Relaxed structures from a DFT study of S on Si's site next to Sb on Si's site in Si (Fd-3m)

They can include metastable forms, forms that only their symmetry keeps from distorting, and reference structures, such as a clean host or a free molecule. Many lattices were held, and may come from another functional. Learned potentials proposed many of the starting structures, and made any amorphous part.

A supercell with the defect (1 S, 1 Sb and 214 Si atoms, charge +1), relaxed in r2SCAN:
216
Lattice="16.3327 0 0 0 0 16.3327 0 -16.3327 0" pbc="T T T"
Si 6.115 -15.652 0.676
Si 0.679 -15.648 0.687
Si 11.561 -15.647 0.694
Si 3.403 -12.934 0.681
Si 8.843 -12.928 0.685
Si 14.285 -12.922 0.694
Si 0.681 -10.198 0.69
Si 6.124 -10.209 0.68
Si 11.567 -10.204 0.685
Si 3.406 -7.491 0.674
Si 8.847 -7.486 0.68
Si 14.29 -7.476 0.675
Si 0.68 -4.764 0.679
Si 6.129 -4.767 0.674
Si 11.571 -4.764 0.682
Si 3.403 -2.041 0.679
Si 8.837 -2.042 0.691
Si 14.287 -2.041 0.687
Si 4.763 -14.291 2.041
Si 15.65 -14.287 2.046
Si 2.04 -11.569 2.038
Si 7.484 -11.567 2.043
Si 4.765 -8.848 2.039
Si 10.207 -8.845 2.043
Si 15.649 -8.848 2.039
Si 2.044 -6.132 2.031
Si 7.488 -6.125 2.039
Si 12.93 -6.123 2.041
Si 4.771 -3.404 2.031
Si 10.208 -3.4 2.039
Si 15.652 -3.404 2.039
Si 2.044 -0.68 2.039
Si 7.488 -0.676 2.04
Si 12.927 -0.678 2.046
Si 10.204 -14.285 2.052
Si 12.925 -11.564 2.052
Si 3.406 -15.655 3.4
Si 8.852 -15.652 3.413
Si 14.293 -15.654 3.406
Si 0.679 -12.926 3.402
Si 6.126 -12.933 3.401
Si 11.567 -12.928 3.414
Si 3.406 -10.215 3.397
Si 8.848 -10.209 3.403
Si 14.29 -10.212 3.412
Si 0.685 -7.501 3.387
Si 6.129 -7.49 3.399
Si 11.572 -7.487 3.402
Si 3.412 -4.773 3.386
Si 8.853 -4.767 3.398
Si 14.294 -4.767 3.4
Si 0.685 -2.046 3.396
Si 6.139 -2.046 3.388
Si 11.565 -2.04 3.402
Si 15.655 -6.152 4.736
Si 2.053 -3.413 4.74
Si 4.79 -0.683 4.737
Si 2.046 -14.283 4.753
Si 7.486 -14.291 4.764
Si 12.935 -14.295 4.77
Si 4.767 -11.571 4.76
Si 10.207 -11.567 4.769
Si 15.652 -11.581 4.778
Si 2.044 -8.856 4.755
Si 7.489 -8.848 4.762
Si 12.93 -8.846 4.764
Si 4.77 -6.13 4.757
Si 10.211 -6.127 4.761
Si 7.496 -3.404 4.756
Si 12.923 -3.406 4.753
Si 10.221 -0.68 4.779
Si 15.658 -0.685 4.759
Si 0.699 -15.659 6.108
Si 6.127 -15.655 6.122
Si 3.405 -12.931 6.122
Si 8.847 -12.934 6.125
Si 0.68 -10.209 6.124
Si 6.13 -10.215 6.121
Si 11.572 -10.207 6.125
Si 3.413 -7.503 6.114
Si 8.853 -7.491 6.122
Si 14.294 -7.489 6.121
Si 0.71 -4.817 6.071
Si 6.141 -4.774 6.115
Si 11.57 -4.766 6.123
Si 3.453 -2.069 6.074
Si 14.299 -2.061 6.107
Si 8.849 -2.042 6.125
Si 11.593 -15.649 6.151
Si 14.287 -12.952 6.15
Si 15.633 -3.51 7.379
Si 2.144 -0.661 7.383
Si 4.774 -14.283 7.482
Si 10.206 -14.288 7.492
Si 15.689 -14.314 7.51
Si 2.048 -11.565 7.48
Si 7.489 -11.569 7.487
Si 12.928 -11.566 7.492
Si 4.773 -8.856 7.483
Si 10.209 -8.849 7.488
Si 15.652 -8.848 7.484
Si 2.054 -6.149 7.473
Si 7.496 -6.132 7.483
Si 12.922 -6.135 7.482
Si 4.787 -3.413 7.474
Si 10.206 -3.407 7.481
Si 7.488 -0.68 7.484
Si 12.958 -0.716 7.511
Si 3.42 -15.659 8.829
Si 8.841 -15.648 8.848
Si 6.126 -12.926 8.848
Si 11.521 -12.883 8.846
Si 3.403 -10.209 8.847
Si 8.837 -10.198 8.846
Si 14.287 -10.202 8.848
Si 0.685 -7.492 8.843
Si 6.141 -7.501 8.842
Si 11.565 -7.487 8.849
Si 3.456 -4.817 8.818
Si 8.849 -4.764 8.847
Si 14.297 -4.782 8.829
Si 6.131 -2.046 8.843
Si 14.195 -15.552 8.866
Si 0.677 -12.908 8.85
Sb 0.594 -1.964 8.933
Si 11.548 -2.037 8.851
Si 2.018 -14.314 10.171
Si 7.481 -14.287 10.21
Si 12.853 -14.215 10.234
Si 4.749 -11.581 10.208
Si 15.644 -11.556 10.216
Si 10.181 -11.541 10.221
Si 2.044 -8.848 10.208
Si 7.489 -8.848 10.211
Si 12.927 -8.842 10.21
Si 4.791 -6.152 10.205
Si 10.222 -6.108 10.208
Si 15.658 -6.129 10.202
Si 2.148 -3.51 10.227
Si 7.488 -3.404 10.208
Si 12.956 -3.376 10.17
Si 4.768 -0.685 10.202
Si 10.195 -0.672 10.216
S 15.067 -0.09 10.793
Si 6.121 -15.654 11.567
Si 11.539 -15.639 11.584
Si 3.377 -12.952 11.573
Si 8.833 -12.922 11.575
Si 14.277 -12.901 11.583
Si 0.679 -10.202 11.573
Si 6.115 -10.212 11.57
Si 11.561 -10.194 11.575
Si 3.406 -7.489 11.566
Si 8.852 -7.475 11.57
Si 14.292 -7.483 11.568
Si 0.699 -4.782 11.563
Si 6.127 -4.767 11.566
Si 11.592 -4.737 11.573
Si 3.42 -2.061 11.561
Si 8.84 -2.041 11.573
Si 0.662 -15.552 11.665
Si 14.196 -2.022 11.664
Si 4.757 -14.295 12.925
Si 10.188 -14.277 12.943
Si 2.035 -11.566 12.932
Si 7.475 -11.564 12.935
Si 12.917 -11.548 12.943
Si 4.763 -8.847 12.93
Si 10.204 -8.835 12.935
Si 15.65 -8.842 12.933
Si 2.046 -6.135 12.938
Si 7.486 -6.123 12.93
Si 12.935 -6.117 12.925
Si 4.774 -3.406 12.937
Si 10.205 -3.396 12.933
Si 15.69 -3.376 12.903
Si 2.017 -0.716 12.903
Si 7.481 -0.678 12.933
Si 15.626 -14.215 13.007
Si 12.852 -0.657 13.008
Si 3.376 -15.649 14.267
Si 8.833 -15.647 14.299
Si 14.276 -15.639 14.321
Si 0.681 -12.883 14.339
Si 6.113 -12.928 14.293
Si 11.562 -12.923 14.298
Si 3.402 -10.207 14.288
Si 8.843 -10.204 14.293
Si 14.285 -10.194 14.299
Si 0.679 -7.487 14.295
Si 6.125 -7.487 14.289
Si 11.567 -7.474 14.293
Si 3.405 -4.766 14.29
Si 8.845 -4.764 14.289
Si 14.287 -4.737 14.268
Si 0.676 -2.037 14.312
Si 6.125 -2.04 14.295
Si 11.521 -2.043 14.339
Si 4.767 -6.127 15.649
Si 15.652 -6.108 15.638
Si 4.748 -0.679 15.639
Si 2.035 -14.288 15.654
Si 7.475 -14.285 15.656
Si 12.917 -14.277 15.672
Si 4.758 -11.567 15.653
Si 10.203 -11.563 15.657
Si 15.639 -11.541 15.679
Si 2.04 -8.849 15.651
Si 7.484 -8.845 15.653
Si 12.925 -8.835 15.656
Si 10.206 -6.118 15.654
Si 2.047 -3.407 15.654
Si 7.488 -3.399 15.652
Si 12.927 -3.396 15.655
Si 10.181 -0.666 15.679
Si 15.644 -0.672 15.665
